Relaxed structures: amorphous Ga10Sn8Te50S32

A learned potential made each cell by melting and quenching, and DFT then relaxed it at 0 K.

A cell of the glass, with its volume free (10 Ga, 32 S, 8 Sn and 50 Te atoms), relaxed in r2SCAN+rVV10:
100
Lattice="14.4954 0 0 0 14.4954 0 0 0 14.4954" pbc="T T T"
Sn 11.47 4.73 0.121
Te 3.807 9.803 0.175
S 7.212 8.257 0.466
S 0.561 0.099 0.754
S 7.649 12.021 0.975
S 13.069 6.877 1.097
S 6.396 4.69 1.164
S 10.455 9.478 1.16
S 11.763 1.934 1.376
S 0.566 3.616 1.45
Ga 7.6 6.464 1.904
Ga 13.949 1.628 2.017
Te 0.003 10.071 1.973
S 9.797 5.889 2.063
Te 2.803 6.425 2.113
Ga 11.218 7.615 2.279
Te 5.519 0.977 2.403
Sn 8.119 9.921 2.365
Te 9.799 0.335 2.921
Sn 14.385 5.636 2.852
Te 12.705 12.092 2.853
Sn 2.741 3.551 3.007
Te 1.553 12.254 3.086
Te 4.238 11.354 3.543
Te 3.147 0.754 3.822
S 12.422 4.37 3.751
S 6.774 7.171 3.881
Te 7.284 13.671 3.931
S 14.174 0.971 4.152
S 8.723 3.904 4.326
Te 2.907 7.693 4.527
S 11.656 8.02 4.46
S 5.008 3.914 4.72
Te 14.492 8.032 4.699
S 1.269 4.343 4.913
Ga 6.975 5.168 4.912
Ga 13.839 2.997 4.991
Te 9.554 11.53 5.005
S 10.609 1.004 5.053
Te 12.726 11.833 5.612
Sn 11.081 5.638 5.664
Ga 8.901 2.301 5.887
Te 1.1 12.286 5.964
Te 4.758 11.918 6.16
Te 6.811 0.657 6.3
Te 8.034 9.535 6.273
Te 2.294 2.149 6.945
Te 13.981 6.303 6.854
S 12.897 3.237 7.036
Sn 4.658 4.1 7.115
S 6.794 5.664 7.174
Te 10.685 8.54 7.597
Te 3.403 9.886 7.573
Te 9.516 13.265 7.847
S 9.586 3.041 7.913
Te 12.763 1.114 8.208
S 5.906 2.485 8.487
Ga 7.688 3.993 8.524
Te 3.257 6.107 8.5
S 11.674 12.538 8.539
Te 13.434 8.687 8.61
Te 7.464 11.123 8.57
Te 3.313 0.486 8.853
Te 5.602 8.732 8.876
Te 1.181 13.211 8.977
Te 1.152 4.35 9.064
S 9.484 8.39 9.68
S 11.784 5.263 9.751
Te 8.819 0.261 10.245
S 13.809 2.056 10.191
Te 12.126 10.595 10.477
Te 2.987 11.488 10.469
S 7.728 4.847 10.624
Sn 9.692 6.18 10.662
Sn 13.85 6.608 10.944
Te 6.67 13.24 10.851
Ga 12.376 3.549 11.266
Te 2.258 7.643 11.342
Te 2.169 3.266 11.501
Te 13.567 12.824 11.733
Te 4.799 9.213 11.937
S 10.627 2.575 12.276
S 9.065 10.266 12.378
Te 12.79 8.725 12.591
S 2.382 12.72 12.581
S 13.568 4.781 12.743
Te 5.192 1.005 12.801
Te 3.452 5.212 13.007
Te 14.304 0.87 13.103
S 9.959 6.562 13.073
Te 7.056 11.319 13.234
Te 1.071 9.22 13.443
Ga 11.694 1.136 13.719
S 10.366 13.762 13.694
Ga 9.211 8.582 13.901
Te 12.091 12.125 13.96
Te 8.004 3.808 14.085
Te 4.173 12.643 14.163
Te 7.589 1.13 14.281
Te 3.617 2.658 14.413

A cell of the glass, with its volume free (10 Ga, 32 S, 8 Sn and 50 Te atoms), relaxed in r2SCAN+rVV10:
100
Lattice="14.5092 0 0 0 14.5092 0 0 0 14.5092" pbc="T T T"
Te 12.706 12.17 0.127
S 5.733 13.443 0.232
Te 11.819 7.428 0.255
Te 8.221 9.922 0.34
S 5.109 8.977 0.372
Te 3.335 2.089 0.564
Te 12.308 4.265 0.993
Te 13.866 0.282 1.097
Te 8.684 12.934 1.274
Ga 2.914 5.949 1.361
S 5.159 5.561 1.54
Te 10.327 2.392 1.727
Te 7.283 2.588 2.003
S 1.208 4.671 2.125
Te 1.784 12.891 2.071
Te 8.374 6.291 2.191
Te 13.77 9.041 2.536
Te 11.217 12.041 2.484
S 2.603 7.842 2.656
Te 10.649 7.848 2.787
Sn 5.254 7.867 2.892
S 3.599 11.417 2.873
Te 4.485 2.629 3.031
Sn 0.404 6.583 3.41
S 7.605 13.143 3.351
Te 12.502 14.42 3.541
Te 12.155 5.233 3.752
Sn 6.826 10.775 3.855
Te 1.58 0.228 4.144
Te 8.052 4.353 4.165
Te 4.32 0.243 4.418
S 0.3 10.149 4.601
Ga 2.598 10.454 4.635
S 9.135 9.966 4.849
Te 13.276 2.863 5.024
Te 9.532 0.889 5.258
Te 4.734 4.841 5.602
S 3.958 8.943 5.635
S 0.781 6.494 5.771
Te 7.574 8.149 5.798
S 6.406 11.921 6.128
Te 11.236 6.757 6.422
Ga 0.125 8.571 6.355
S 2.698 12.076 6.398
Te 10.791 13.263 6.468
Te 7.102 1.492 6.573
S 12.344 8.906 6.673
Te 2.535 3.519 6.764
Ga 4.572 10.74 6.846
Te 11.216 3.11 6.87
Sn 8.793 11.262 7.253
Te 5.635 6.476 7.638
Te 14.122 0.597 7.787
Te 3.752 1.346 7.884
S 8.396 8.872 7.931
S 13.533 11.796 7.975
Ga 1.286 11.314 8.068
Te 12.848 5.045 8.188
S 1.288 9.056 8.24
Te 8.04 5.264 8.438
Te 7.523 2.653 9.034
S 5.121 10.461 9.035
S 8.007 12.972 9.031
Te 0.182 2.877 9.185
Sn 12.934 9.667 9.39
S 10.468 10.697 9.434
S 1.92 12.688 9.787
Sn 13.794 13.37 10.094
Ga 6.22 12.151 10.2
Ga 9.919 12.651 10.426
S 11.479 14.291 10.38
Te 3.662 4.793 10.518
Te 3.46 2.115 10.625
Te 0.963 5.744 10.644
Te 10.66 4.524 10.735
S 5.158 13.965 10.97
Te 11.043 7.262 11.06
Ga 4.47 9.518 11.062
S 5.353 7.471 11.171
Te 8.287 7.816 11.254
S 2.32 9.269 11.637
Ga 1.58 11.416 11.648
Te 13.207 2.234 11.662
S 13.768 11.387 11.682
S 0.114 0.366 12.085
S 5.985 10.851 12.148
Te 8.685 0.745 12.41
Te 6.305 4.23 12.42
S 8.834 12.805 12.444
Ga 4.701 12.702 12.813
Te 0.26 4.34 12.873
Te 8.995 4.084 13.031
S 2.548 12.395 13.431
Sn 5.38 6.775 13.625
S 8.088 7.562 13.643
S 2.783 6.59 13.697
Te 10.798 9.991 13.721
Te 11.034 0.888 13.997
Te 5.816 1.247 13.985
Sn 2.488 9.175 14.497

A cell of the glass, with its volume free (10 Ga, 32 S, 8 Sn and 50 Te atoms), relaxed in r2SCAN+rVV10:
100
Lattice="14.5966 0 0 0 14.5966 0 0 0 14.5966" pbc="T T T"
S 14.529 5.032 0.004
S 4.088 12.734 0.042
Ga 12.283 5.333 0.247
Te 4.408 6.061 0.323
Te 13.144 13.375 0.303
Sn 6.31 13.635 0.499
Te 6.363 4.106 0.878
S 12.087 7.487 1.032
Te 6.717 8.054 0.983
Ga 4.825 10.798 1.071
Te 12.211 1.744 1.31
Te 3.96 2.154 1.518
Te 11.06 11.781 1.462
Te 1.86 0.01 1.643
Sn 0.499 6.799 1.848
S 11.522 4.036 1.964
Te 8.751 9.717 2.201
S 6.719 11.665 2.154
Te 10.203 7.269 2.586
S 3.447 9.853 2.556
Te 5.952 0.717 2.725
Te 3.133 5.761 2.86
Te 10.149 0.595 3.047
Te 14.432 1.308 3.153
Te 14.361 9.479 3.442
Te 6.572 4.145 3.714
Sn 4.788 8.257 3.821
Te 13.713 4.812 3.947
Te 14.361 12.248 3.853
Te 2.425 13.153 3.993
Te 7.211 6.7 4.352
Sn 5.744 12.371 4.489
Te 9.906 2.838 4.598
S 8.11 13.411 4.888
Te 10.365 9.157 5.221
S 6.327 9.901 5.272
Te 3 2.895 5.639
Te 1.358 5.285 5.562
Te 12.405 2.87 5.694
S 3.312 8.163 5.801
Te 11.117 13.231 5.843
Te 0.108 8.312 5.918
Te 12.063 7.373 6.384
S 5.333 0.167 6.713
S 3.223 11.614 6.732
Ga 4.579 9.772 6.754
Te 13.675 13.697 6.866
Ga 7.518 14.14 6.97
Te 6.907 3.499 7.114
S 8.787 5.017 7.119
Te 4.788 5.466 7.323
Te 10.414 11.107 7.49
S 8.776 1.331 7.671
Ga 4.049 13.382 7.93
S 0.064 2.685 7.975
Te 2.388 2.243 8.345
S 2.026 14.417 8.393
Te 0.546 11.352 8.561
Te 7.843 11.988 8.56
Te 6.443 7.22 8.704
S 14.309 6.333 8.848
S 5.061 9.162 8.915
Ga 9.874 4.746 9.112
S 11.591 3.275 9.321
Ga 13.679 4.259 9.423
Sn 12.71 8.253 9.403
Te 12.969 14.562 9.424
S 10.391 6.903 9.65
Ga 7.945 1.751 9.748
S 5.692 1.977 9.86
Te 5.156 12.392 10.171
Te 1.51 9.354 10.315
Te 13.442 12.142 10.628
S 8.537 3.816 10.747
Te 3.185 5.395 10.933
S 9.394 0.44 10.984
Te 8.303 9.593 11.162
Sn 4.959 0.294 11.399
S 14.385 3.912 11.527
Te 5.557 6.566 11.507
Te 10.328 11.487 11.698
Te 2.364 1.108 11.949
Sn 10.56 2.691 11.906
Ga 10.711 6.926 11.919
S 12.73 7.971 12.127
Te 2.58 10.973 12.31
Te 13.248 1.759 12.355
Sn 0.332 6.468 12.392
S 8.854 7.953 12.785
S 12.035 13.958 12.858
Te 3.352 3.467 12.997
Ga 8.507 0.355 13.092
S 10.797 5.002 13.118
S 6.254 1.036 13.359
Te 11.474 10.18 13.834
S 8.261 12.879 13.9
S 5.762 9.558 14.013
S 9.57 2.058 14.12
Te 0.818 10.299 14.304
S 1.646 7.999 14.434

A cell of the glass, with its volume free (10 Ga, 32 S, 8 Sn and 50 Te atoms), relaxed in r2SCAN+rVV10:
100
Lattice="14.4866 0 0 0 14.4866 0 0 0 14.4866" pbc="T T T"
Sn 3.295 3.961 0.127
Te 3.473 12.799 0.083
Te 6.247 3.488 0.316
Ga 0.274 8.239 0.426
Te 0.253 3.85 0.529
S 2.338 9.196 0.53
Te 9.325 1.05 1.121
S 7.634 12.261 1.051
Te 11.958 5.803 1.196
Sn 6.368 10.146 1.446
Sn 2.831 6.548 1.715
Te 10.106 9.429 1.753
Te 13.581 0.248 1.931
S 3.18 1.845 2.072
S 0.368 6.821 2.177
Te 11.547 2.078 2.537
Ga 2.191 10.333 2.502
S 7.97 8.668 2.567
S 1.085 12.315 2.553
S 6.285 3.859 2.673
S 4.754 7.579 2.912
Te 4.561 11.513 3.059
Sn 1.171 2.827 3.213
S 6.122 0.221 3.514
Ga 4.953 2.219 3.524
Te 10.759 11.407 3.59
Te 10.871 6.558 3.672
Te 8.413 0.869 3.766
S 2.596 4.831 3.825
Te 9.397 4.219 4.073
S 1.684 9.232 4.379
S 13.58 3.142 4.553
Te 12.842 9.918 4.626
Ga 3.806 8.558 4.744
Sn 0.186 12.042 4.796
S 13.063 13.953 4.821
S 1.872 1.085 5.1
Sn 5.648 5.514 5.221
S 5.155 10.327 5.218
S 14.296 6.867 5.629
Ga 14.151 1.245 5.748
S 4.986 2.905 5.741
Ga 1.826 5.839 5.726
Te 8.605 7.623 6.064
Te 8.457 12.772 6.288
Te 10.777 3.511 6.363
S 3.719 6.964 6.43
Ga 2.98 2.386 6.676
Te 5.834 13.558 6.693
Te 1.779 12.467 7.075
S 1.503 4.107 7.207
Te 11.317 8.17 7.603
Te 8.503 2.546 7.7
Te 13.363 6.186 7.731
Te 7.25 5.939 7.761
S 13.908 1.654 8
Te 8.833 10.03 7.992
Te 12.239 12.379 8.035
Te 4.914 9.724 8.075
Te 1.796 9.914 8.1
Te 9.704 0.052 8.17
S 3.303 1.019 8.423
S 4.568 4.649 8.975
Te 13.269 9.995 9.064
Te 5.488 12.265 9.105
Ga 2.338 4.863 9.261
Ga 13.237 14.377 9.403
Ga 1.339 1.426 9.464
S 1.589 6.973 9.542
Te 6.307 1.277 9.912
S 11.696 1.315 10.425
Te 10.271 4.493 10.446
Te 5.68 8.198 10.428
Te 9.98 7.185 10.526
Te 9.867 10.746 10.586
S 0.564 14.173 10.688
S 1.523 3.32 10.755
Sn 4.988 3.583 11.083
Te 12.996 4.483 11.059
Te 0.99 10.684 11.388
Sn 2.605 7.835 11.647
S 7.989 1.528 11.669
Te 8.784 13.687 11.662
S 7.087 4.595 11.831
Te 12.913 7.169 11.84
Te 7.445 10.061 12.03
Te 3.509 11.977 11.956
Te 11.269 0.24 12.52
S 3.714 5.5 12.491
Te 3.423 1.7 12.645
Te 6.171 6.577 13.095
S 0.572 6.817 13.062
Te 8.968 7.394 13.364
Te 13.986 11.595 13.578
Te 14.43 1.337 13.905
S 5.525 9.225 13.915
Te 9.327 11.579 13.974
Te 5.319 0.503 14.333
Te 9.708 4.879 14.425
S 12.976 9.562 14.393

A cell of the glass, with its volume free (10 Ga, 32 S, 8 Sn and 50 Te atoms), relaxed in r2SCAN+rVV10:
100
Lattice="14.6207 0 0 0 14.6207 0 0 0 14.6207" pbc="T T T"
S 12.006 12.93 0.042
S 3.676 11.636 0.134
Ga 12.949 8.505 0.221
Te 13.617 3.606 0.26
S 5.371 7.294 0.36
Ga 5.497 12.914 0.564
Te 9.397 4.532 0.9
S 14.602 7.145 0.998
S 0.618 12.392 1.026
Te 9.135 12.699 1.235
Te 2.345 2.519 1.54
Te 4.594 4.001 1.745
S 7.042 11.589 1.682
Ga 13.098 11.889 1.72
Te 8.492 2.099 1.768
S 12.184 9.809 1.937
S 4.602 14.358 2.056
Sn 2.665 12.9 2.374
Te 11.756 4.973 2.458
Te 1.511 9.173 2.726
Te 8.472 8.551 2.816
Te 12.817 0.601 3.075
S 1.173 3.482 3.437
Te 6.414 2.839 3.557
Te 7.648 5.974 3.648
S 2.948 10.882 3.753
Te 13.673 9.153 4.095
Te 13.035 12.624 4.229
Te 9.896 12.242 4.342
Sn 0.487 1.379 4.448
Te 6.978 12.67 4.459
S 2.048 14.212 4.469
Te 11.267 3.273 4.605
Te 6.652 9.662 5.04
Te 13.823 5.538 5.701
Te 6.178 6.812 5.882
Te 10.257 8.547 6.477
Te 1.463 11.342 6.547
Te 4.755 3.709 6.557
Te 11.159 5.367 6.577
S 14.409 2.006 6.662
Te 7.725 2.641 6.74
Te 14.542 8.013 6.696
Te 2.933 9.064 6.941
Te 4.235 13.018 6.935
Te 2.219 5.038 7.042
Te 6.901 13.942 6.962
Te 10.399 0.699 7.065
S 3.723 1.587 7.098
Te 9.729 11.324 7.147
Te 5.325 10.546 7.553
Te 12.755 14.263 8.014
Sn 1.65 2.388 8.314
Te 12.399 11.513 8.374
Te 8.488 4.396 8.706
Te 11.903 8.16 8.663
Te 0.805 11.833 9.273
S 14.382 3.853 9.401
Te 2.806 6.572 9.422
Sn 5.594 4.991 9.52
S 1.431 0.292 9.591
Te 8.866 1.022 9.65
Te 6.502 7.854 9.656
S 0.588 9.566 10.048
S 7.343 11.938 10.225
S 3.211 3.138 10.401
S 5.438 0.701 10.591
Te 10.198 8.986 10.744
Te 9.377 13.126 10.654
Ga 3.139 0.857 10.961
Ga 13.121 2.876 11.063
S 3.907 12.043 11.079
Te 12.204 0.427 11.248
S 11.448 4.398 11.325
Sn 1.388 4.68 11.27
Te 8.55 6.887 11.275
Te 4.298 8.526 11.428
Ga 5.81 13.149 11.364
S 14.36 6.604 11.93
S 6.064 4.845 12.033
Te 8.63 2.491 12.258
Ga 0.48 10.147 12.299
S 0.659 12.466 12.299
S 0.178 2.894 12.68
Ga 4.694 6.392 12.918
Ga 2.873 12.782 12.919
S 13.032 9.68 12.953
Sn 5.753 1.56 13.124
S 2.947 0.443 13.199
Sn 12.506 5.471 13.173
S 2.219 9.09 13.342
S 6.707 13.747 13.437
Te 10.377 0.826 13.489
S 2.678 5.393 13.487
S 7.597 10.02 13.451
Ga 1.172 7.137 13.711
Te 9.833 10.845 13.798
Sn 14.19 14.22 14.011
S 11.143 7.062 14.333
Te 7.638 7.838 14.614

A cell of the glass, with its volume free (10 Ga, 32 S, 8 Sn and 50 Te atoms), relaxed in r2SCAN+rVV10:
100
Lattice="14.5264 0 0 0 14.5264 0 0 0 14.5264" pbc="T T T"
Te 14.47 7.314 0.13
Te 3.686 12.828 0.272
Te 8.287 0.278 0.418
Te 12.672 2.021 0.861
Te 7.925 8.501 0.898
Te 9.609 4.761 0.974
Te 12.399 9.108 0.963
Te 10.387 11.769 1.051
Te 5.346 3.028 1.175
S 2.294 8.944 1.508
Te 0.472 12.33 1.615
Te 1.478 1.171 1.927
Te 1.367 3.992 2.126
Te 4.297 10.118 2.107
Te 4.357 0.761 2.43
Te 7.468 11.271 2.405
Te 8.756 2.574 2.565
Te 3.425 6.862 2.867
Te 11.191 1.289 3.09
Te 7.335 6.937 3.096
Te 7.353 14.039 3.114
S 2.331 12.828 3.631
Te 13.402 11.516 3.779
Te 12.756 5.277 3.882
Te 4.083 4.199 4.021
Te 13.858 7.893 4.06
S 10.426 5.564 4.284
S 10.132 9.174 4.538
Sn 7.578 9.325 4.74
Te 3.511 10.831 4.729
S 13.392 13.68 4.826
Te 1.633 6.85 5.066
Ga 1.097 13.847 5.32
S 1.681 1.485 5.351
Te 6.466 4.467 5.404
S 5.139 8.594 5.739
Te 5.182 14.436 5.669
Te 10.965 10.963 5.814
Te 7.194 1.665 6.3
S 12.573 2.231 6.415
Ga 10.131 5.972 6.5
S 7.44 11.134 6.514
S 8.328 7.266 6.82
Ga 0.273 2.078 6.991
S 12.284 6.588 7.21
S 1.712 12.664 7.208
Te 9.114 14.034 7.26
S 0.608 4.304 7.634
Sn 4.648 5.371 7.631
Sn 5.841 9.799 7.729
S 9.88 4.043 7.771
Sn 12.597 4.16 7.837
S 3.989 2.884 8.091
Sn 4.143 13.336 8.106
S 12.642 12.821 8.206
Te 10.037 10.054 8.309
S 14.268 9.512 8.371
Te 1.689 7.968 8.862
S 4.142 11.022 8.897
Ga 0.274 13.414 8.865
Ga 7.881 7.041 9.032
Sn 11.373 0.499 9.11
S 0.273 1.117 9.077
Te 7.279 13.46 9.248
S 6.719 5.028 9.26
Sn 12.04 8.186 9.27
S 6.595 8.732 9.749
Sn 2.061 3.493 9.824
Ga 5.015 1.776 9.854
Ga 11.438 11.74 9.869
Ga 10.094 4.681 9.993
S 7.208 1.165 10.113
S 3.268 5.925 10.175
S 3.7 14.471 10.18
S 12.296 4.015 10.271
S 9.869 6.952 10.327
Ga 14.386 10.391 10.53
Te 14.09 6.348 10.684
S 0.684 12.418 10.865
S 10.526 13.41 10.989
Ga 5.263 5.178 11.065
S 12.241 10.012 11.242
S 8.666 3.781 11.505
S 4.515 3.074 11.692
Te 1.281 8.413 11.716
Te 3.272 11.211 12.56
Te 0.192 2.863 12.915
S 6.258 6.073 12.883
Te 12.082 0.302 13.221
Te 12.727 5.762 13.162
Te 7.164 12.909 13.198
Te 10.208 3.202 13.27
Te 9.117 10.893 13.297
Te 6.26 1.705 13.402
Te 5.445 9.725 13.438
Te 1.81 0.658 13.696
Te 2.046 4.6 14.03
Te 4.415 7.166 13.973
Te 12.83 12.233 14.047
Te 10.348 7.629 14.192
